Relaxed structures from a DFT study of B on Si's site at the perfect screw dislocation in Si (Fd-3m)

They can include metastable forms and reference structures, such as a clean host or a free molecule. Learned potentials proposed many of the starting structures, and made any amorphous part.

The defect in the dipole's cell (BSi575, charge -1), relaxed in r2SCAN:
576
Lattice="20.3435 -18.8596 1.9249 19.8426 18.8596 -1.9245 0 0 15.3992" pbc="T T T"
Si 28.891 9.81 -0.957
Si 13.279 8.972 -0.686
Si 26.658 9.065 -0.733
Si 13.278 6.616 -0.624
Si 15.5 9.778 -0.55
Si 24.41 13.007 -0.574
Si 17.762 5.878 -0.459
Si 24.44 5.923 -0.531
Si 19.971 9.041 -0.491
Si 22.194 9.844 -0.534
Si 15.495 12.136 -0.516
Si 22.186 12.203 -0.483
Si 19.981 6.684 -0.449
Si 17.715 12.935 -0.443
Si 17.792 3.524 -0.319
Si 17.69 15.29 -0.311
Si 19.903 16.104 -0.292
Si 13.571 -0.452 0.05
Si 15.736 0.366 -0.027
Si 39.058 0.385 0.006
Si 19.848 18.457 -0.047
Si 5.593 0.441 0.08
Si 28.785 0.532 0.277
Si 24.707 -3.487 0.426
Si 13.506 -2.812 0.36
Si 5.485 2.787 0.358
Si 34.524 3.466 0.385
Si 32.308 2.641 0.504
Si 11.32 -3.703 0.643
Si 26.953 -2.695 0.63
Si 7.717 3.512 0.608
Si 11.307 -6.023 0.718
Si 7.71 5.887 0.705
Si 30.015 6.663 0.844
Si 29.146 -9.021 0.925
Si 29.153 -6.656 0.86
Si 30.022 9.023 0.919
Si 9.055 -6.69 1.042
Si 9.925 9.021 0.975
Si 9.925 6.657 1.052
Si 31.346 -5.831 1.217
Si 27.767 5.987 1.174
Si 12.159 9.77 1.194
Si 25.547 9.845 1.239
Si 27.761 3.663 1.253
Si 14.407 5.85 1.349
Si 25.544 12.211 1.301
Si 6.761 -2.665 1.378
Si 12.204 2.68 1.351
Si 16.631 6.649 1.441
Si 23.325 6.705 1.405
Si 16.622 9.006 1.391
Si 23.317 9.063 1.373
Si 18.844 9.808 1.433
Si 14.368 12.92 1.394
Si 4.541 -3.488 1.5
Si 31.237 -3.443 1.514
Si 25.57 2.786 1.53
Si 14.425 3.491 1.494
Si 21.104 5.903 1.483
Si 18.833 12.164 1.476
Si 21.052 12.968 1.466
Si 33.524 -2.809 1.557
Si 10.286 -0.549 1.603
Si 18.917 2.737 1.64
Si 21.13 3.546 1.617
Si 21.022 15.322 1.605
Si 33.478 -0.463 1.808
Si 25.513 0.427 1.84
Si 23.346 -0.383 1.92
Si 2.195 0.416 1.905
Si 12.405 0.355 1.884
Si 18.992 0.386 1.906
Si 35.697 0.357 1.904
Si 16.785 -0.43 1.956
Si 6.674 -0.339 2.027
Si 19.155 -16.121 2.178
Si 21.367 -15.303 2.201
Si 21.292 -3.538 2.212
Si 16.836 -2.784 2.188
Si 21.351 -12.946 2.332
Si 19.093 -6.699 2.34
Si 14.623 -3.589 2.291
Si 23.505 -2.725 2.262
Si 35.651 2.698 2.262
Si 4.36 3.577 2.284
Si 16.881 -12.221 2.371
Si 23.57 -12.137 2.409
Si 16.877 -9.863 2.423
Si 23.579 -9.776 2.443
Si 19.099 -9.056 2.382
Si 14.633 -5.945 2.42
Si 21.312 -5.892 2.352
Si 14.658 -13.03 2.46
Si 25.825 -6.595 2.522
Si 10.154 -2.774 2.511
Si 31.156 3.471 2.548
Si 12.414 -9.094 2.621
Si 25.8 -8.958 2.581
Si 12.418 -6.745 2.63
Si 28.064 -5.806 2.721
Si 28.307 -3.431 2.699
Si 8.812 2.87 2.655
Si 31.152 5.837 2.692
Si 28.841 0.503 2.786
Si 8.709 0.563 2.931
Si 28.893 9.825 2.899
Si 7.934 -5.869 3.034
Si 11.058 5.853 3.045
Si 32.495 -6.741 3.109
Si 28.924 2.817 3.082
Si 26.663 9.068 3.144
Si 7.945 -3.499 3.154
B 30.268 -2.793 3.236
Si 11.061 3.486 3.184
Si 13.281 6.642 3.233
Si 26.664 6.709 3.156
Si 13.272 9.005 3.168
Si 24.44 5.928 3.328
Si 15.5 9.786 3.3
Si 22.191 9.837 3.313
Si 15.489 12.143 3.329
Si 24.407 12.997 3.265
Si 17.756 5.871 3.389
Si 19.976 6.678 3.398
Si 19.968 9.034 3.356
Si 22.184 12.195 3.363
Si 17.709 12.942 3.408
Si 34.697 -3.582 3.45
Si 3.39 -2.719 3.483
Si 15.564 2.701 3.477
Si 17.781 3.514 3.527
Si 24.459 3.572 3.453
Si 17.684 15.299 3.541
Si 36.913 -2.787 3.554
Si 22.248 2.766 3.563
Si 19.897 16.107 3.565
Si 26.788 -0.35 3.709
Si 3.239 -0.378 3.82
Si 36.871 -0.433 3.779
Si 32.446 0.3 3.836
Si 15.608 0.358 3.831
Si 22.298 0.416 3.831
Si 39.077 0.383 3.832
Si 19.827 18.458 3.828
Si 13.382 -0.458 3.932
Si 20.107 -0.402 3.86
Si 5.405 0.437 3.899
Si 30.393 -0.812 3.965
Si 22.493 -16.093 4.099
Si 18.026 -15.347 4.137
Si 17.959 -3.568 4.128
Si 20.172 -2.754 4.107
Si 24.675 -3.486 4.236
Si 13.492 -2.803 4.209
Si 5.472 2.797 4.21
Si 34.497 3.461 4.247
Si 18.006 -12.99 4.275
Si 24.688 -12.928 4.335
Si 20.227 -12.179 4.267
Si 20.224 -9.821 4.308
Si 15.758 -6.728 4.333
Si 22.447 -6.655 4.301
Si 17.976 -5.924 4.258
Si 13.538 -12.249 4.432
Si 15.758 -9.086 4.364
Si 22.447 -9.014 4.351
Si 24.67 -5.847 4.398
Si 26.906 -2.675 4.356
Si 32.272 2.635 4.38
Si 26.91 -12.144 4.507
Si 13.54 -9.894 4.5
Si 26.915 -9.788 4.521
Si 11.26 -3.527 4.458
Si 7.657 3.689 4.495
Si 11.267 -5.903 4.554
Si 7.67 6.009 4.57
Si 29.156 -6.681 4.694
Si 30.019 6.645 4.683
Si 29.142 -9.037 4.771
Si 9.928 9.032 4.825
Si 30.02 9.009 4.762
Si 9.05 -6.671 4.901
Si 31.28 -3.621 4.891
Si 9.923 6.673 4.898
Si 31.387 -5.955 4.994
Si 27.807 5.869 5.028
Si 27.82 3.491 5.12
Si 12.15 9.807 5.059
Si 25.531 9.869 5.088
Si 6.77 -2.697 5.199
Si 12.214 2.651 5.229
Si 14.407 5.838 5.196
Si 16.622 9.004 5.239
Si 23.312 9.065 5.224
Si 25.53 12.224 5.154
Si 14.371 12.923 5.249
Si 4.548 -3.505 5.338
Si 33.514 -2.825 5.345
Si 14.433 3.474 5.348
Si 21.096 5.907 5.333
Si 16.63 6.645 5.291
Si 23.316 6.708 5.256
Si 18.846 9.807 5.281
Si 18.837 12.165 5.321
Si 21.059 12.971 5.313
Si 25.585 2.779 5.378
Si 8.69 0.533 5.453
Si 18.908 2.738 5.486
Si 21.12 3.552 5.463
Si 21.033 15.329 5.45
Si 33.65 -0.47 5.663
Si 6.571 -0.372 5.732
Si 18.972 0.385 5.731
Si 25.702 0.435 5.652
Si 16.781 -0.432 5.76
Si 23.474 -0.375 5.758
Si 2.192 0.414 5.805
Si 35.813 0.353 5.758
Si 12.302 0.325 5.878
Si 19.163 -16.126 6.022
Si 21.374 -15.315 6.046
Si 16.829 -2.784 6.028
Si 14.618 -3.595 6.136
Si 21.308 -3.529 6.062
Si 23.532 -2.718 6.109
Si 35.668 2.692 6.1
Si 4.356 3.575 6.14
Si 21.353 -12.958 6.18
Si 16.875 -12.222 6.224
Si 19.099 -9.053 6.233
Si 19.097 -6.695 6.193
Si 21.319 -5.886 6.202
Si 14.652 -13.035 6.32
Si 23.572 -12.153 6.258
Si 16.876 -9.862 6.275
Si 23.568 -9.796 6.291
Si 14.633 -5.95 6.261
Si 12.407 -9.093 6.443
Si 25.794 -9.012 6.424
Si 12.409 -6.735 6.431
Si 25.793 -6.65 6.362
Si 28.011 -3.495 6.419
Si 8.822 2.757 6.362
Si 31.117 3.469 6.423
Si 28.016 -5.863 6.546
Si 10.164 -2.883 6.505
Si 31.133 5.84 6.549
Si 30.34 -0.607 6.566
Si 28.891 9.811 6.742
Si 10.268 -0.577 6.781
Si 7.917 -5.864 6.893
Si 30.27 -2.903 6.882
Si 11.041 5.851 6.888
Si 32.486 -6.689 6.985
Si 7.915 -3.498 7.033
Si 11.03 3.482 7.006
Si 26.657 6.716 6.954
Si 13.274 8.985 7.005
Si 26.657 9.066 6.964
Si 28.914 2.741 7.073
Si 13.275 6.626 7.072
Si 15.498 9.78 7.147
Si 24.409 13.008 7.126
Si 17.761 5.879 7.241
Si 24.439 5.923 7.168
Si 19.97 9.041 7.209
Si 22.193 9.844 7.166
Si 15.494 12.138 7.177
Si 22.184 12.203 7.217
Si 34.664 -3.584 7.273
Si 3.409 -2.721 7.325
Si 15.581 2.71 7.336
Si 24.455 3.568 7.296
Si 19.981 6.684 7.251
Si 17.714 12.936 7.255
Si 36.887 -2.786 7.401
Si 22.242 2.765 7.402
Si 17.792 3.524 7.381
Si 17.679 15.291 7.378
Si 19.896 16.104 7.405
Si 32.364 0.299 7.526
Si 22.296 0.411 7.633
Si 3.369 -0.377 7.679
Si 20.087 -0.403 7.685
Si 26.671 -0.375 7.706
Si 36.86 -0.436 7.673
Si 15.736 0.367 7.673
Si 39.052 0.383 7.705
Si 19.844 18.456 7.651
Si 13.572 -0.452 7.75
Si 5.594 0.442 7.78
Si 20.166 -2.754 7.949
Si 22.487 -16.091 7.961
Si 18.034 -15.344 7.98
Si 17.952 -3.564 7.973
Si 28.803 0.507 7.954
Si 18.011 -12.989 8.121
Si 20.229 -12.18 8.112
Si 17.969 -5.921 8.107
Si 24.654 -3.502 8.104
Si 13.508 -2.811 8.061
Si 5.485 2.787 8.058
Si 34.516 3.459 8.081
Si 24.689 -12.928 8.195
Si 20.224 -9.824 8.156
Si 15.752 -9.085 8.214
Si 22.445 -9.018 8.2
Si 15.749 -6.727 8.183
Si 22.443 -6.661 8.152
Si 24.666 -5.861 8.246
Si 32.298 2.627 8.195
Si 13.522 -12.238 8.283
Si 13.524 -9.872 8.346
Si 11.321 -3.702 8.343
Si 26.874 -2.697 8.254
Si 7.717 3.512 8.308
Si 26.904 -12.126 8.406
Si 26.909 -9.775 8.4
Si 11.308 -6.022 8.417
Si 7.71 5.887 8.405
Si 29.143 -6.665 8.543
Si 30.015 6.663 8.541
Si 29.144 -9.029 8.622
Si 30.022 9.023 8.618
Si 9.055 -6.689 8.742
Si 9.923 9.023 8.676
Si 9.925 6.659 8.752
Si 31.358 -5.896 8.886
Si 27.753 3.675 8.94
Si 27.764 5.995 8.868
Si 12.158 9.771 8.896
Si 25.547 9.845 8.938
Si 31.342 -3.526 8.963
Si 14.404 5.858 9.047
Si 25.544 12.211 9
Si 6.76 -2.665 9.079
Si 12.204 2.681 9.051
Si 16.629 6.651 9.14
Si 23.325 6.705 9.105
Si 16.619 9.008 9.09
Si 23.317 9.063 9.073
Si 18.841 9.81 9.133
Si 14.374 12.916 9.094
Si 4.54 -3.488 9.201
Si 33.572 -2.806 9.223
Si 25.567 2.791 9.229
Si 14.423 3.496 9.193
Si 21.104 5.903 9.183
Si 18.83 12.166 9.176
Si 21.05 12.968 9.165
Si 10.286 -0.549 9.303
Si 18.918 2.736 9.339
Si 21.13 3.546 9.316
Si 21.013 15.323 9.305
Si 33.453 -0.46 9.485
Si 25.507 0.432 9.54
Si 23.341 -0.382 9.619
Si 2.192 0.415 9.605
Si 12.406 0.356 9.584
Si 18.993 0.385 9.605
Si 35.683 0.354 9.599
Si 16.786 -0.43 9.655
Si 6.674 -0.339 9.727
Si 19.152 -16.125 9.876
Si 21.364 -15.307 9.9
Si 21.285 -3.538 9.913
Si 16.841 -2.784 9.888
Si 21.346 -12.951 10.032
Si 19.092 -6.7 10.04
Si 14.626 -3.589 9.991
Si 23.496 -2.724 9.963
Si 35.649 2.698 9.958
Si 4.359 3.576 9.984
Si 16.877 -12.225 10.07
Si 23.565 -12.146 10.108
Si 16.875 -9.865 10.122
Si 23.567 -9.788 10.142
Si 19.097 -9.058 10.081
Si 14.635 -5.945 10.12
Si 21.311 -5.893 10.052
Si 14.654 -13.035 10.158
Si 25.794 -6.624 10.22
Si 10.155 -2.774 10.211
Si 31.153 3.471 10.244
Si 12.414 -9.094 10.32
Si 25.786 -8.98 10.281
Si 12.419 -6.745 10.329
Si 28.042 -3.493 10.301
Si 28.031 -5.861 10.412
Si 8.812 2.87 10.356
Si 31.152 5.837 10.39
Si 28.812 0.545 10.493
Si 8.709 0.563 10.63
Si 28.893 9.825 10.598
Si 7.934 -5.869 10.734
Si 11.057 5.855 10.746
Si 32.501 -6.738 10.815
Si 28.908 2.851 10.776
Si 26.663 9.069 10.843
Si 7.946 -3.499 10.853
Si 30.252 -2.78 10.937
Si 11.061 3.487 10.884
Si 13.28 6.647 10.935
Si 26.663 6.711 10.854
Si 13.269 9.013 10.877
Si 24.44 5.928 11.028
Si 15.499 9.787 11.002
Si 22.19 9.837 11.012
Si 15.487 12.144 11.035
Si 24.407 12.996 10.964
Si 34.697 -3.588 11.147
Si 17.755 5.871 11.088
Si 19.976 6.677 11.097
Si 19.967 9.035 11.055
Si 22.183 12.195 11.063
Si 17.707 12.944 11.11
Si 3.384 -2.72 11.183
Si 15.564 2.702 11.174
Si 17.782 3.514 11.226
Si 24.459 3.573 11.155
Si 17.672 15.3 11.248
Si 36.911 -2.786 11.251
Si 22.248 2.766 11.264
Si 19.889 16.107 11.267
Si 26.776 -0.345 11.411
Si 3.238 -0.378 11.52
Si 36.864 -0.432 11.475
Si 32.494 0.349 11.545
Si 15.608 0.358 11.529
Si 22.298 0.415 11.533
Si 39.073 0.383 11.53
Si 19.826 18.458 11.526
Si 13.383 -0.459 11.631
Si 20.107 -0.402 11.561
Si 5.404 0.437 11.598
Si 22.492 -16.094 11.799
Si 18.025 -15.348 11.835
Si 17.962 -3.568 11.831
Si 20.176 -2.754 11.813
Si 30.379 -0.557 11.841
Si 13.493 -2.804 11.908
Si 5.471 2.797 11.91
Si 34.515 3.483 11.945
Si 18.005 -12.991 11.974
Si 24.687 -12.929 12.036
Si 20.225 -12.18 11.966
Si 20.223 -9.822 12.009
Si 15.759 -6.727 12.032
Si 22.444 -6.655 12.003
Si 17.978 -5.923 11.959
Si 24.647 -3.482 11.953
Si 13.538 -12.248 12.13
Si 15.758 -9.085 12.063
Si 22.445 -9.015 12.053
Si 24.668 -5.846 12.103
Si 26.867 -2.666 12.085
Si 32.295 2.673 12.081
Si 26.91 -12.145 12.209
Si 13.54 -9.893 12.198
Si 26.912 -9.79 12.224
Si 11.26 -3.528 12.157
Si 7.657 3.689 12.195
Si 11.267 -5.903 12.253
Si 7.67 6.009 12.272
Si 29.147 -6.676 12.407
Si 30.02 6.646 12.383
Si 29.14 -9.035 12.473
Si 9.928 9.034 12.53
Si 30.02 9.01 12.461
Si 9.051 -6.671 12.6
Si 9.922 6.675 12.598
Si 31.399 -6.011 12.732
Si 27.805 5.877 12.73
Si 31.396 -3.693 12.841
Si 27.815 3.502 12.824
Si 12.151 9.803 12.782
Si 25.532 9.867 12.788
Si 6.769 -2.697 12.898
Si 12.214 2.65 12.928
Si 14.407 5.836 12.895
Si 16.623 9.004 12.939
Si 23.312 9.065 12.924
Si 25.53 12.222 12.854
Si 4.546 -3.506 13.036
Si 14.434 3.473 13.047
Si 21.097 5.907 13.032
Si 16.63 6.644 12.99
Si 23.316 6.708 12.956
Si 18.846 9.807 12.981
Si 18.837 12.165 13.022
Si 14.371 12.92 12.958
Si 21.059 12.971 13.012
Si 33.586 -2.814 13.083
Si 25.584 2.779 13.081
Si 21.032 15.329 13.149
Si 8.69 0.532 13.152
Si 18.909 2.737 13.185
Si 21.121 3.551 13.164
Si 33.658 -0.454 13.383
Si 6.57 -0.372 13.431
Si 18.972 0.385 13.432
Si 25.701 0.434 13.362
Si 16.782 -0.433 13.459
Si 23.474 -0.375 13.462
Si 2.191 0.414 13.503
Si 35.824 0.359 13.463
Si 12.302 0.324 13.577
Si 19.162 -16.126 13.721
Si 21.374 -15.314 13.746
Si 16.829 -2.784 13.728
Si 14.618 -3.595 13.835
Si 21.312 -3.525 13.775
Si 23.537 -2.714 13.838
Si 35.673 2.7 13.801
Si 4.356 3.576 13.84
Si 21.354 -12.957 13.88
Si 16.882 -12.213 13.924
Si 19.102 -9.048 13.934
Si 19.1 -6.691 13.894
Si 21.322 -5.882 13.907
Si 14.66 -13.019 14.02
Si 23.573 -12.151 13.958
Si 16.88 -9.855 13.975
Si 23.57 -9.793 13.992
Si 14.633 -5.95 13.96
Si 12.408 -9.093 14.142
Si 25.796 -9.007 14.126
Si 12.409 -6.735 14.13
Si 25.796 -6.643 14.067
Si 28.023 -3.483 14.142
Si 8.821 2.756 14.061
Si 31.125 3.476 14.128
Si 10.164 -2.884 14.204
Si 31.136 5.845 14.25
Si 28.02 -5.853 14.264
Si 30.358 -0.593 14.362
Si 10.267 -0.578 14.48
Si 7.917 -5.865 14.593
Si 11.041 5.849 14.588
Si 32.483 -6.694 14.737
Si 7.915 -3.499 14.731
Si 30.266 -2.891 14.724
Si 11.029 3.48 14.705
Si 26.658 6.714 14.66
Si 28.917 2.751 14.77
Si 34.667 -3.588 15.026
Si 3.409 -2.721 15.024
Si 15.581 2.708 15.035
Si 24.456 3.567 14.999
Si 36.888 -2.785 15.123
Si 22.242 2.765 15.104
Si 32.393 0.315 15.259
Si 22.296 0.411 15.336
Si 3.368 -0.377 15.377
Si 20.088 -0.402 15.386
Si 26.677 -0.392 15.408
Si 36.869 -0.434 15.378
Si 22.487 -16.091 15.66
Si 18.039 -15.339 15.68
Si 17.949 -3.563 15.675
Si 20.163 -2.753 15.654
Si 18.015 -12.984 15.822
Si 20.233 -12.176 15.812
Si 17.969 -5.92 15.807
Si 24.691 -12.926 15.896
Si 20.229 -9.819 15.857
Si 15.753 -9.083 15.914
Si 22.451 -9.011 15.901
Si 15.749 -6.725 15.883
Si 22.453 -6.653 15.854
Si 13.525 -12.233 15.985
Si 13.525 -9.868 16.047
Si 24.678 -5.847 15.954
Si 26.905 -12.122 16.107
Si 26.913 -9.77 16.101
